Relaxed structures: P42/mnm V8N(100) on Fm-3m ZrO2(110)

3 cells of V8N(100) on 4 of ZrO2(110), with [01-1] along [1-1-1]; the film is strained by −0.7% and −4.3% in the plane and +3.1% along its normal. The learned potential PET-MAD placed the film on the substrate, for up to three pairs of terminations. DFT then relaxed up to 6 Å on each side of the interface, with the rest of the substrate held and the rest of the film rigid, and the same atoms of each slab alone.

The interface (9 N, 88 O, 72 V and 44 Zr atoms), relaxed in r2SCAN+rVV10:
213
Lattice="7.1852 5.0807 0 -7.1852 5.0807 0 0 0 44.8" pbc="T T F"
O -5.389 3.863 6.578
O -1.797 3.863 6.578
O 1.796 3.863 6.578
O 5.388 3.863 6.578
O -5.389 6.308 6.579
O -1.796 6.308 6.579
O 1.796 6.308 6.579
O 5.389 6.308 6.579
Zr -3.592 5.079 6.842
Zr 0.001 5.079 6.842
Zr 3.593 5.079 6.842
Zr 0.001 10.16 6.842
Zr -1.795 2.539 8.232
Zr 1.798 2.539 8.232
Zr -1.795 7.62 8.232
Zr 1.798 7.62 8.232
O 0.001 1.272 8.415
O -3.591 3.796 8.414
O 0.002 3.796 8.414
O 3.594 3.796 8.414
O -3.592 6.353 8.415
O 0.001 6.353 8.415
O 3.593 6.353 8.415
O 0.002 8.877 8.414
O -1.796 1.271 10.209
O 1.797 1.271 10.209
O -5.389 3.819 10.209
O -1.796 3.819 10.209
O 1.797 3.819 10.209
O 5.389 3.819 10.209
O -1.796 6.352 10.209
O 1.797 6.352 10.209
Zr 0 0 10.282
Zr -3.593 5.081 10.282
Zr 0 5.081 10.282
Zr 3.592 5.081 10.282
O 0 1.27 11.997
Zr -1.796 2.54 11.997
Zr 1.796 2.54 11.997
O -3.593 3.811 11.997
O 0 3.811 11.997
O 3.593 3.811 11.997
O -3.593 6.351 11.997
O 0 6.351 11.997
O 3.593 6.351 11.997
Zr -1.796 7.621 11.997
Zr 1.796 7.621 11.997
O 0 8.891 11.997
Zr 0 0 13.794
O -1.796 1.27 13.794
O 1.796 1.27 13.794
O -5.389 3.811 13.794
O -1.796 3.811 13.794
O 1.796 3.811 13.794
O 5.389 3.811 13.794
Zr -3.593 5.081 13.794
Zr 0 5.081 13.794
Zr 3.593 5.081 13.794
O -1.796 6.351 13.794
O 1.796 6.351 13.794
O 0 1.27 15.59
Zr -1.796 2.54 15.59
Zr 1.796 2.54 15.59
O -3.593 3.811 15.59
O 0 3.811 15.59
O 3.593 3.811 15.59
O -3.593 6.351 15.59
O 0 6.351 15.59
O 3.593 6.351 15.59
Zr -1.796 7.621 15.59
Zr 1.796 7.621 15.59
O 0 8.891 15.59
Zr 0 0 17.386
O -1.796 1.27 17.386
O 1.796 1.27 17.386
O -5.389 3.811 17.386
O -1.796 3.811 17.386
O 1.796 3.811 17.386
O 5.389 3.811 17.386
Zr -3.593 5.081 17.386
Zr 0 5.081 17.386
Zr 3.593 5.081 17.386
O -1.796 6.351 17.386
O 1.796 6.351 17.386
O 0 1.27 19.183
Zr -1.796 2.54 19.183
Zr 1.796 2.54 19.183
O -3.593 3.811 19.183
O 0 3.811 19.183
O 3.593 3.811 19.183
O -3.593 6.351 19.183
O 0 6.351 19.183
O 3.593 6.351 19.183
Zr -1.796 7.621 19.183
Zr 1.796 7.621 19.183
O 0 8.891 19.183
O -1.833 6.195 20.842
O 5.371 6.204 20.838
O 1.811 3.7 20.935
Zr -0.038 5.077 20.933
O 1.753 8.809 20.927
Zr 3.641 5.044 20.982
Zr -3.565 5.078 20.991
Zr 7.153 5.101 20.963
O 1.832 6.242 20.993
O -1.799 3.708 21.09
O -5.353 6.26 21.079
O -1.739 8.778 21.1
O -0.09 6.455 22.592
Zr 1.817 7.558 22.624
O -0.142 1.384 22.66
O 3.687 6.491 22.749
Zr 1.854 2.52 22.759
O 0.184 3.858 22.803
O 3.506 3.936 22.833
O -3.462 6.481 22.831
Zr -1.809 2.658 22.936
O -3.796 3.929 22.884
Zr -1.825 7.765 23.008
O 0.145 8.913 22.974
Zr 0.089 5.192 24.344
O -5.499 6.188 24.425
Zr -0.165 0.126 24.465
O 1.708 6.552 24.502
O -1.733 3.903 24.592
Zr -3.528 5.23 24.639
O -1.596 6.398 24.624
O -1.746 1.387 24.699
Zr 3.565 5.382 24.69
O 5.203 3.842 24.84
O 2.014 3.75 25.002
O -4.808 3.669 25.682
V 1.376 1.989 26.374
V 3.622 3.132 26.434
V -1.33 6.369 26.544
V 1.316 7.182 26.597
V -1.276 1.516 26.708
V -1.246 3.959 26.671
V 1.239 4.431 26.76
V -5.863 4.768 26.918
V -1.232 9.1 26.886
V -3.516 3.223 27.032
V -3.529 5.861 27.26
V 3.674 5.769 27.352
N -0.433 7.458 27.801
N 4.253 4.011 27.989
N 1.834 5.745 27.979
V 0.088 3.167 28.879
V 0.107 5.811 28.893
V -2.202 7.518 28.923
V 0.137 0.754 29.027
V 2.533 4.116 29.033
V -4.747 6.662 29.028
V -2.235 2.434 29.123
V -4.635 4.175 29.15
V -2.255 4.894 29.063
V 0.272 8.52 29.231
V 5.087 5.116 29.36
V 2.585 6.854 29.369
V 1.438 2.572 31.014
V -0.949 4.271 31.015
V -3.324 5.998 31.061
V -1.026 6.679 31.241
V 3.743 3.296 31.27
V 1.33 4.981 31.264
V -1.096 9.139 31.349
V -1.055 1.584 31.404
V -3.463 3.271 31.432
V -5.843 4.974 31.387
V 3.677 5.738 31.374
V 1.285 7.457 31.362
N 0.688 1.51 32.404
N -1.707 3.204 32.404
N -4.102 4.898 32.404
V 0.034 3.125 33.41
V 2.474 4.032 33.434
V -2.362 4.819 33.41
V 0.079 5.725 33.434
V -4.756 6.512 33.41
V -2.316 7.419 33.434
V 4.816 4.809 33.541
V 2.421 6.503 33.541
V 0.026 8.197 33.541
V -0.076 0.433 33.775
V -2.471 2.127 33.775
V -4.866 3.821 33.775
V 3.543 3.01 35.466
V 1.148 4.703 35.466
V -1.247 6.397 35.466
V 1.221 2.269 35.695
V -1.174 3.962 35.695
V -3.569 5.656 35.695
V -1.14 1.47 35.784
V -3.535 3.164 35.784
V -5.931 4.857 35.784
V 3.62 5.666 35.852
V 1.225 7.359 35.852
V -1.17 9.053 35.852
N 4.295 4.082 36.927
N 1.9 5.775 36.927
N -0.495 7.469 36.927
V 2.447 4.008 37.658
V 0.052 5.702 37.658
V -2.343 7.395 37.658
V 0.101 0.691 37.847
V -2.294 2.385 37.847
V 0.051 3.161 37.809
V -4.689 4.078 37.847
V -2.344 4.854 37.809
V -4.739 6.548 37.809
V 5.057 5.156 38.274
V 2.662 6.85 38.274
V 0.267 8.543 38.274

The strained slab of P42/mnm V8N(100) alone (9 N and 72 V atoms), relaxed in r2SCAN+rVV10:
81
Lattice="7.1852 5.0807 0 -7.1852 5.0807 0 0 0 25.6" pbc="T T F"
V 3.515 2.944 6.91
V 1.12 4.637 6.91
V -1.275 6.331 6.91
V -1.066 1.551 7.327
V 1.25 2.286 7.349
V -3.462 3.244 7.327
V -1.145 3.979 7.349
V -5.857 4.938 7.327
V -3.54 5.673 7.349
V 3.744 5.817 7.528
V 1.349 7.511 7.528
V -1.047 9.204 7.528
N 4.274 4.02 8.247
N 1.879 5.713 8.247
N -0.516 7.407 8.247
V 2.531 4.091 9.309
V 0.136 5.785 9.309
V -2.259 7.478 9.309
V 0.109 3.216 9.432
V -2.286 4.909 9.432
V -4.681 6.603 9.432
V 0.159 0.747 9.531
V -2.236 2.44 9.531
V -4.631 4.134 9.531
V 5.026 5.093 9.706
V 2.631 6.787 9.706
V 0.236 8.48 9.706
V 1.453 2.577 11.436
V -0.942 4.27 11.436
V -3.337 5.964 11.436
V 3.752 3.288 11.645
V 1.356 4.981 11.645
V -1.039 6.675 11.645
V 3.686 5.735 11.744
V 1.291 7.429 11.744
V -1.104 9.122 11.744
V -1.056 1.562 11.816
V -3.451 3.256 11.816
V -5.846 4.95 11.816
N 0.69 1.494 12.806
N -1.705 3.187 12.806
N -4.101 4.881 12.806
V 0.035 3.109 13.812
V 2.475 4.015 13.835
V -2.36 4.802 13.812
V 0.08 5.708 13.835
V -4.755 6.496 13.812
V -2.315 7.402 13.835
V 4.817 4.793 13.943
V 2.422 6.486 13.943
V 0.027 8.18 13.943
V -0.074 0.417 14.177
V -2.47 2.11 14.177
V -4.865 3.804 14.177
V 3.544 2.993 15.867
V 1.149 4.687 15.867
V -1.246 6.38 15.867
V 1.223 2.252 16.097
V -1.172 3.946 16.097
V -3.567 5.639 16.097
V -1.139 1.454 16.186
V -3.534 3.147 16.186
V -5.929 4.841 16.186
V 3.621 5.649 16.253
V 1.226 7.343 16.253
V -1.169 9.036 16.253
N 4.297 4.065 17.329
N 1.902 5.758 17.329
N -0.493 7.452 17.329
V 2.448 3.991 18.06
V 0.053 5.685 18.06
V -2.342 7.379 18.06
V 0.102 0.675 18.248
V -2.293 2.368 18.248
V 0.053 3.144 18.211
V -4.688 4.062 18.248
V -2.342 4.838 18.211
V -4.737 6.531 18.211
V 5.059 5.139 18.675
V 2.664 6.833 18.675
V 0.269 8.527 18.675

The interface (9 N, 88 O, 72 V and 44 Zr atoms), relaxed in r2SCAN+rVV10:
213
Lattice="7.1852 5.0807 0 -7.1852 5.0807 0 0 0 46.08" pbc="T T F"
O -5.389 3.863 6.899
O -1.797 3.863 6.899
O 1.796 3.863 6.899
O 5.388 3.863 6.899
O -5.389 6.308 6.9
O -1.796 6.308 6.9
O 1.796 6.308 6.9
O 5.389 6.308 6.9
Zr -3.592 5.079 7.163
Zr 0.001 5.079 7.163
Zr 3.593 5.079 7.163
Zr 0.001 10.16 7.163
Zr -1.795 2.539 8.554
Zr 1.798 2.539 8.554
Zr -1.795 7.62 8.554
Zr 1.798 7.62 8.554
O 0.001 1.272 8.736
O -3.591 3.796 8.735
O 0.002 3.796 8.735
O 3.594 3.796 8.735
O -3.592 6.353 8.736
O 0.001 6.353 8.736
O 3.593 6.353 8.736
O 0.002 8.877 8.735
O -1.796 1.271 10.53
O 1.797 1.271 10.53
O -5.389 3.819 10.53
O -1.796 3.819 10.53
O 1.797 3.819 10.53
O 5.389 3.819 10.53
O -1.796 6.352 10.53
O 1.797 6.352 10.53
Zr 0 0 10.603
Zr -3.593 5.081 10.603
Zr 0 5.081 10.603
Zr 3.592 5.081 10.603
O 0 1.27 12.318
Zr -1.796 2.54 12.318
Zr 1.796 2.54 12.318
O -3.593 3.811 12.318
O 0 3.811 12.318
O 3.593 3.811 12.318
O -3.593 6.351 12.318
O 0 6.351 12.318
O 3.593 6.351 12.318
Zr -1.796 7.621 12.318
Zr 1.796 7.621 12.318
O 0 8.891 12.318
Zr 0 0 14.115
O -1.796 1.27 14.115
O 1.796 1.27 14.115
O -5.389 3.811 14.115
O -1.796 3.811 14.115
O 1.796 3.811 14.115
O 5.389 3.811 14.115
Zr -3.593 5.081 14.115
Zr 0 5.081 14.115
Zr 3.593 5.081 14.115
O -1.796 6.351 14.115
O 1.796 6.351 14.115
O 0 1.27 15.911
Zr -1.796 2.54 15.911
Zr 1.796 2.54 15.911
O -3.593 3.811 15.911
O 0 3.811 15.911
O 3.593 3.811 15.911
O -3.593 6.351 15.911
O 0 6.351 15.911
O 3.593 6.351 15.911
Zr -1.796 7.621 15.911
Zr 1.796 7.621 15.911
O 0 8.891 15.911
Zr 0 0 17.707
O -1.796 1.27 17.707
O 1.796 1.27 17.707
O -5.389 3.811 17.707
O -1.796 3.811 17.707
O 1.796 3.811 17.707
O 5.389 3.811 17.707
Zr -3.593 5.081 17.707
Zr 0 5.081 17.707
Zr 3.593 5.081 17.707
O -1.796 6.351 17.707
O 1.796 6.351 17.707
O 0 1.27 19.504
Zr -1.796 2.54 19.504
Zr 1.796 2.54 19.504
O -3.593 3.811 19.504
O 0 3.811 19.504
O 3.593 3.811 19.504
O -3.593 6.351 19.504
O 0 6.351 19.504
O 3.593 6.351 19.504
Zr -1.796 7.621 19.504
Zr 1.796 7.621 19.504
O 0 8.891 19.504
Zr 0.026 0.047 21.35
O 1.782 1.409 21.28
O -1.852 3.915 21.319
O 1.71 3.944 21.324
O 5.51 3.948 21.289
Zr -3.608 5.15 21.255
Zr -0.051 5.054 21.267
O -1.859 6.452 21.308
O 1.869 6.461 21.262
O -1.76 1.394 21.379
O -5.39 3.921 21.387
Zr 3.598 5.046 21.362
O 3.614 3.424 22.666
O 0.077 6.26 22.955
Zr 1.832 7.547 23.004
Zr -1.786 2.482 23.133
Zr 1.818 2.593 23.133
O -0.069 3.694 23.104
O -3.74 6.107 23.112
Zr -1.795 7.62 23.097
O 0.099 1.122 23.247
O 3.546 6.111 23.177
O -3.567 3.575 23.305
O -0.023 8.733 23.305
O 2.006 4.17 24.635
O 4.928 3.914 24.83
Zr -3.527 5.071 24.849
Zr 0.164 5.17 24.751
O -1.685 6.447 24.852
O -1.838 1.478 25.023
Zr 6.755 4.951 25.001
O 1.715 6.817 24.992
O -1.708 4.024 25.171
O -5.493 4.54 25.21
Zr 3.479 5.442 25.395
O -4.464 6.981 25.431
V -2.757 7.613 26.26
V -1.059 2.676 26.416
V 1.523 3.221 26.446
V 1.243 8.061 26.473
V -1.469 5.398 26.698
V -5.606 5.871 26.78
V 1.964 5.28 28.071
V 4.337 3.788 28.192
V -0.348 7.029 28.166
V -0.345 9.427 28.259
V 4.492 6.175 28.387
V -0.26 1.658 28.499
V -2.718 3.388 28.461
V -2.787 6.03 28.598
V 2.077 7.614 28.562
V -0.398 4.257 28.706
V -5.114 4.945 28.746
V 2.004 2.584 28.761
N 1.4 4.301 29.605
N -1.038 5.979 29.623
N -3.399 7.695 29.61
V 3.108 4.235 30.638
V 5.563 5.094 30.59
V 0.691 5.908 30.601
V 3.179 6.783 30.616
V -1.7 7.592 30.625
V 0.722 8.477 30.65
V -1.675 2.455 30.725
V 0.696 0.783 30.766
V -4.088 4.159 30.764
V 0.602 3.206 30.991
V -1.805 4.864 30.981
V -4.169 6.58 30.999
V 4.195 5.74 32.665
V 1.8 7.433 32.665
V -0.595 9.127 32.665
V 4.294 3.343 32.92
V 1.899 5.037 32.92
V -0.496 6.73 32.92
V 1.949 2.555 33.031
V -0.447 4.249 33.031
V -2.841 5.942 33.031
V -0.491 1.648 33.052
V -2.886 3.341 33.052
V -5.281 5.035 33.052
N -2.234 1.724 34.058
N -4.629 3.418 34.058
N -7.024 5.111 34.058
V 3.15 4.262 35.089
V 5.601 5.186 35.058
V 0.755 5.956 35.089
V 3.206 6.88 35.058
V -1.64 7.65 35.089
V 0.811 8.573 35.058
V 0.807 3.485 35.207
V -1.588 5.179 35.207
V -3.983 6.872 35.207
V 0.91 1.089 35.455
V -1.485 2.783 35.455
V -3.88 4.476 35.455
V 4.459 3.574 37.123
V 2.063 5.267 37.123
V -0.332 6.961 37.123
V 4.398 6.029 37.276
V 2.003 7.723 37.276
V -0.392 9.416 37.276
V -0.419 1.756 37.485
V 2.04 2.695 37.479
V -2.815 3.449 37.485
V -0.355 4.389 37.479
V -5.21 5.143 37.485
V -2.75 6.082 37.479
N 1.268 4.145 38.637
N -1.127 5.838 38.637
N -3.522 7.532 38.637
V 3.178 4.302 39.19
V 5.604 5.195 39.216
V 0.783 5.995 39.19
V 3.209 6.888 39.216
V -1.612 7.689 39.19
V 0.814 8.582 39.216

The strained slab of P42/mnm V8N(100) alone (9 N and 72 V atoms), relaxed in r2SCAN+rVV10:
81
Lattice="7.1852 5.0807 0 -7.1852 5.0807 0 0 0 25.6" pbc="T T F"
V 0.433 3.606 6.448
V -1.963 5.299 6.448
V -4.357 6.993 6.448
V 1.001 1.04 6.472
V -1.395 2.733 6.472
V -3.79 4.427 6.472
V 4.482 3.536 8.018
V 2.087 5.23 8.017
V -0.308 6.923 8.017
V 4.399 5.969 8.317
V 2.003 7.663 8.317
V -0.392 9.356 8.317
V -0.453 1.661 8.486
V -2.848 3.355 8.486
V -5.243 5.048 8.486
V 1.911 2.547 8.616
V -0.484 4.241 8.616
V -2.879 5.934 8.616
N 1.35 4.286 9.483
N -1.046 5.98 9.483
N -3.441 7.673 9.483
V 3.125 4.22 10.449
V 0.73 5.914 10.449
V -1.665 7.607 10.449
V 5.514 5.074 10.505
V 3.119 6.767 10.505
V 0.724 8.461 10.505
V 0.665 0.758 10.647
V -1.73 2.452 10.647
V -4.126 4.145 10.647
V 0.603 3.191 10.881
V -1.792 4.884 10.881
V -4.188 6.578 10.881
V 4.173 5.727 12.548
V 1.778 7.421 12.548
V -0.617 9.114 12.548
V 4.272 3.331 12.802
V 1.877 5.024 12.802
V -0.518 6.718 12.802
V -0.513 1.635 12.935
V 1.927 2.542 12.914
V -2.908 3.329 12.935
V -0.469 4.236 12.914
V -5.303 5.022 12.935
V -2.864 5.93 12.914
N -2.256 1.711 13.941
N -4.651 3.405 13.941
N -7.046 5.099 13.941
V 5.579 5.173 14.941
V 3.184 6.867 14.941
V 0.789 8.56 14.941
V 3.128 4.25 14.972
V 0.733 5.943 14.972
V -1.662 7.637 14.972
V 0.785 3.472 15.09
V -1.61 5.166 15.09
V -4.005 6.86 15.09
V 0.888 1.077 15.338
V -1.507 2.77 15.338
V -3.902 4.464 15.338
V 4.436 3.561 17.006
V 2.041 5.255 17.006
V -0.354 6.948 17.006
V 4.376 6.016 17.159
V 1.981 7.71 17.159
V -0.414 9.403 17.159
V -0.442 1.743 17.368
V 2.018 2.683 17.362
V -2.837 3.437 17.368
V -0.377 4.376 17.362
V -5.232 5.13 17.368
V -2.772 6.07 17.362
N 1.246 4.132 18.52
N -1.149 5.826 18.52
N -3.544 7.519 18.52
V 3.156 4.289 19.072
V 5.582 5.182 19.098
V 0.761 5.983 19.072
V 3.187 6.876 19.098
V -1.634 7.676 19.072
V 0.792 8.569 19.098

The interface (9 N, 88 O, 72 V and 44 Zr atoms), relaxed in r2SCAN+rVV10:
213
Lattice="7.1852 5.0807 0 -7.1852 5.0807 0 0 0 46.08" pbc="T T F"
O -5.389 3.863 6.826
O -1.797 3.863 6.826
O 1.796 3.863 6.826
O 5.388 3.863 6.826
O -5.389 6.308 6.827
O -1.796 6.308 6.827
O 1.796 6.308 6.827
O 5.389 6.308 6.827
Zr -3.592 5.079 7.09
Zr 0.001 5.079 7.09
Zr 3.593 5.079 7.09
Zr 0.001 10.16 7.09
Zr -1.795 2.539 8.48
Zr 1.798 2.539 8.48
Zr -1.795 7.62 8.48
Zr 1.798 7.62 8.48
O 0.001 1.272 8.663
O -3.591 3.796 8.662
O 0.002 3.796 8.662
O 3.594 3.796 8.662
O -3.592 6.353 8.663
O 0.001 6.353 8.663
O 3.593 6.353 8.663
O 0.002 8.877 8.662
Zr 0 0 10.53
O -1.796 1.271 10.457
O 1.797 1.271 10.457
O -5.389 3.819 10.457
O -1.796 3.819 10.457
O 1.797 3.819 10.457
O 5.389 3.819 10.457
Zr -3.593 5.081 10.53
Zr 0 5.081 10.53
Zr 3.592 5.081 10.53
O -1.796 6.352 10.457
O 1.797 6.352 10.457
O 0 1.27 12.245
Zr -1.796 2.54 12.245
Zr 1.796 2.54 12.245
O -3.593 3.811 12.245
O 0 3.811 12.245
O 3.593 3.811 12.245
O -3.593 6.351 12.245
O 0 6.351 12.245
O 3.593 6.351 12.245
Zr -1.796 7.621 12.245
Zr 1.796 7.621 12.245
O 0 8.891 12.245
Zr 0 0 14.042
O -1.796 1.27 14.042
O 1.796 1.27 14.042
O -5.389 3.811 14.042
O -1.796 3.811 14.042
O 1.796 3.811 14.042
O 5.389 3.811 14.042
Zr -3.593 5.081 14.042
Zr 0 5.081 14.042
Zr 3.593 5.081 14.042
O -1.796 6.351 14.042
O 1.796 6.351 14.042
O 0 1.27 15.838
Zr -1.796 2.54 15.838
Zr 1.796 2.54 15.838
O -3.593 3.811 15.838
O 0 3.811 15.838
O 3.593 3.811 15.838
O -3.593 6.351 15.838
O 0 6.351 15.838
O 3.593 6.351 15.838
Zr -1.796 7.621 15.838
Zr 1.796 7.621 15.838
O 0 8.891 15.838
Zr 0 0 17.634
O -1.796 1.27 17.634
O 1.796 1.27 17.634
O -5.389 3.811 17.634
O -1.796 3.811 17.634
O 1.796 3.811 17.634
O 5.389 3.811 17.634
Zr -3.593 5.081 17.634
Zr 0 5.081 17.634
Zr 3.593 5.081 17.634
O -1.796 6.351 17.634
O 1.796 6.351 17.634
O 0 1.27 19.431
Zr -1.796 2.54 19.431
Zr 1.796 2.54 19.431
O -3.593 3.811 19.431
O 0 3.811 19.431
O 3.593 3.811 19.431
O -3.593 6.351 19.431
O 0 6.351 19.431
O 3.593 6.351 19.431
Zr -1.796 7.621 19.431
Zr 1.796 7.621 19.431
O 0 8.891 19.431
O -1.875 3.691 21.191
Zr 3.613 4.983 21.186
Zr 0.054 5.089 21.227
Zr 7.146 5.059 21.245
O -5.492 6.248 21.204
O 1.842 6.278 21.216
O -1.781 8.754 21.185
O 1.851 3.727 21.254
Zr -3.58 5.12 21.278
O -1.671 6.216 21.307
O 5.35 6.24 21.334
O 1.758 8.82 21.264
O -3.611 6.688 22.653
O -0.116 3.815 22.893
Zr 1.82 2.54 23.03
Zr -1.892 2.584 22.959
O 3.772 4.013 23.012
Zr 1.783 7.688 22.964
O 0.027 1.399 23.15
O -3.555 4.018 23.066
Zr -1.797 7.538 23.133
O -0.118 8.986 23.119
O 0.203 6.353 23.178
O 3.473 6.535 23.329
O -1.954 5.91 24.557
Zr -0.244 4.776 24.744
O 1.775 3.868 24.772
Zr 3.682 4.981 24.841
Zr -6.782 5.178 24.794
O -5.004 6.293 24.831
O 1.825 8.659 24.832
O -1.861 3.308 24.964
O 5.56 5.715 25.174
O -2.434 8.225 25.186
Zr -3.557 4.734 25.291
O 2.675 6.319 26.221
V 3.058 2.576 26.256
V -1.278 6.681 26.432
V -2.708 2.155 26.505
V 1.186 7.747 26.473
V 5.865 4.159 26.595
V 1.481 4.754 26.687
N -0.528 4.804 27.018
N -3.164 6.12 27.075
N 1.458 2.63 27.235
V 0.157 0.532 28.051
V -2.243 4.748 28.227
V 0.032 3.257 28.314
V -4.645 3.872 28.285
V 2.536 6.494 28.309
V -4.681 6.427 28.378
V -2.193 2.119 28.525
V 4.822 4.747 28.546
V -2.348 7.4 28.525
V 0.072 8.249 28.549
V 2.46 3.918 28.622
V 0.124 5.862 28.589
V -0.975 1.506 30.364
V -3.442 3.236 30.377
V -5.845 4.917 30.351
V 1.258 2.265 30.625
V -1.12 3.977 30.598
V -3.518 5.605 30.6
V 3.584 2.988 30.677
V 1.198 4.727 30.686
V 3.67 5.597 30.724
V -1.189 6.41 30.688
V 1.271 7.31 30.719
V -1.151 8.948 30.749
N 5.398 5.525 31.729
N 3.004 7.216 31.732
N 0.614 8.921 31.733
V -0.044 0.378 32.732
V -2.439 2.071 32.732
V -4.834 3.765 32.732
V 0.002 2.978 32.755
V -2.393 4.671 32.755
V -4.789 6.365 32.755
V 2.346 3.768 32.87
V -0.049 5.462 32.87
V -2.444 7.155 32.87
V 4.645 4.475 33.122
V 2.25 6.169 33.122
V -0.145 7.862 33.122
V 1.068 1.945 34.772
V -1.327 3.639 34.772
V -3.722 5.332 34.772
V -1.258 1.196 35.013
V -3.653 2.89 35.013
V -6.048 4.583 35.013
V 3.548 2.938 35.173
V 1.153 4.631 35.173
V 3.574 5.49 35.18
V -1.242 6.325 35.173
V 1.179 7.184 35.18
V -1.216 8.877 35.18
N 1.81 3.049 36.187
N -0.585 4.742 36.187
N -2.98 6.436 36.187
V 0.021 0.419 37.134
V -2.374 2.113 37.134
V -0.023 3.003 37.067
V -4.769 3.806 37.134
V -2.418 4.697 37.067
V -4.813 6.39 37.067
V 4.848 4.717 37.342
V 2.453 6.41 37.342
V 0.058 8.104 37.342
V 2.515 3.974 37.673
V 0.12 5.668 37.673
V -2.275 7.362 37.673
V -0.987 1.383 39.148
V -3.382 3.076 39.148
V -5.777 4.77 39.148
V 0.913 2.314 39.17
V -1.483 4.007 39.17
V -3.878 5.701 39.17

The strained slab of P42/mnm V8N(100) alone (9 N and 72 V atoms), relaxed in r2SCAN+rVV10:
81
Lattice="7.1852 5.0807 0 -7.1852 5.0807 0 0 0 25.6" pbc="T T F"
V 3.888 3.511 6.507
V 1.493 5.205 6.507
V 3.903 6.048 6.508
V -0.902 6.898 6.507
V 1.507 7.741 6.508
V -0.887 9.435 6.508
N 1.986 3.352 7.078
N -0.409 5.046 7.078
N -2.804 6.739 7.078
V 0.307 0.983 8.204
V -2.088 2.677 8.204
V 0.342 3.569 8.224
V -4.483 4.37 8.204
V -2.053 5.262 8.224
V -4.448 6.956 8.224
V 5.105 5.223 8.451
V 2.709 6.917 8.451
V 0.314 8.61 8.451
V 2.783 4.481 8.598
V 0.388 6.175 8.598
V -2.007 7.868 8.598
V -0.793 1.966 10.258
V -3.188 3.66 10.258
V -5.583 5.353 10.258
V 1.499 2.668 10.513
V -0.896 4.362 10.513
V -3.291 6.055 10.513
V 3.843 3.444 10.645
V 1.448 5.137 10.645
V -0.947 6.831 10.645
V 3.89 6.049 10.702
V 1.495 7.742 10.702
V -0.9 9.436 10.702
N 5.648 5.992 11.662
N 3.253 7.686 11.662
N 0.858 9.38 11.662
V 0.202 0.832 12.66
V -2.193 2.525 12.66
V 0.247 3.432 12.684
V -4.589 4.219 12.66
V -2.148 5.125 12.684
V -4.543 6.819 12.684
V 2.592 4.222 12.798
V 0.196 5.916 12.798
V -2.199 7.609 12.798
V 4.89 4.929 13.05
V 2.495 6.623 13.05
V 0.1 8.316 13.05
V 1.314 2.4 14.701
V -1.081 4.093 14.701
V -3.477 5.787 14.701
V -1.012 1.651 14.941
V -3.407 3.344 14.941
V -5.802 5.038 14.941
V 3.794 3.392 15.101
V 1.399 5.085 15.101
V 3.819 5.944 15.108
V -0.997 6.779 15.101
V 1.424 7.638 15.108
V -0.971 9.331 15.108
N 2.055 3.503 16.115
N -0.34 5.197 16.115
N -2.735 6.89 16.115
V 0.222 3.457 16.995
V -2.173 5.151 16.995
V -4.568 6.844 16.995
V 0.266 0.874 17.063
V -2.129 2.567 17.063
V -4.524 4.261 17.063
V 5.093 5.171 17.271
V 2.698 6.865 17.271
V 0.303 8.558 17.271
V 2.76 4.429 17.602
V 0.365 6.122 17.602
V -2.03 7.816 17.602
V -0.742 1.837 19.076
V 1.158 2.768 19.099
V -3.137 3.53 19.076
V -1.237 4.461 19.099
V -5.532 5.224 19.076
V -3.632 6.155 19.099
